Y2Ni6B (Fm-3m)

The starting structure is a guess, made by putting other elements into a known structure and scaling its cell.

Method
Our DFT code relaxed the cell in r2SCAN, with our DFT code's soft PAW datasets, plane waves to 500 eV, Gaussian smearing of 0.1 eV. A copy was also relaxed with PBEsol (our DFT code), the machine-learned potential SevenNet-l3i5 and the hybrid HSEsol (our DFT code).

Computing times, on virtual CPUs of a shared AMD EPYC server
Method | k-points | One run
r2SCAN (our DFT code) | 7×7×7 | 22 s on 1 CPU
r2SCAN (GPAW) | 7×7×7 | not given
PBEsol (our DFT code) | 7×7×7 | 18 s on 1 CPU
r2SCAN+rVV10 (our DFT code) | 7×7×7 | 41 s on 1 CPU
HSE06 (our DFT code) | 7×7×7 | 31 s on 8 CPUs
HSEsol (our DFT code) | 7×7×7 | 31 s on 8 CPUs
SevenNet-l3i5 | n/a | under 1 s on 1 CPU
One run is the wall time to compute the 9-atom cell from scratch, at fixed geometry with those k-points, plus any analysis of its bands, orbitals and charges, which differs between methods.

The properties listed below are for a state with no moment on Ni. HSEsol tends to make a metal's bands too wide and its moments too large, so a GGA is often nearer to measurement. HSEsol is HSE06's screened hybrid on PBEsol in place of PBE. The density of states is a broadened average over interpolated bands, and can be 20% or more from the value at the Fermi level itself.

Structure
Cubic, Fm-3m (No. 225), with a = 7.772 Å
B 4a (0, 0, 0)
Ni 24e (0, 0, 0.261)
Y 8c (1/4, 1/4, 1/4)

Properties
Formation energy (eV/atom): r2SCAN gives −0.357, PBEsol gives −0.407, SevenNet-l3i5 gives −0.418
Volume per atom (Å³): r2SCAN gives 13.04, PBEsol gives 12.80, SevenNet-l3i5 gives 13.19, HSEsol gives 12.61
Density of states at E_F (states/eV per atom): r2SCAN gives 0.69, PBEsol gives 0.69, HSEsol gives 0.66
Highest phonon at Γ (cm⁻¹): PBEsol gives 549, SevenNet-l3i5 gives 461

It has no band gap in r2SCAN, and the states at the Fermi level are mainly Ni d. It has none in HSE06 or HSEsol either. VdW-DF2 in the program VASP disagrees on the volume per atom, giving 14.39 Å³.

Stability
At 0 K, PBEsol finds it unstable against strain.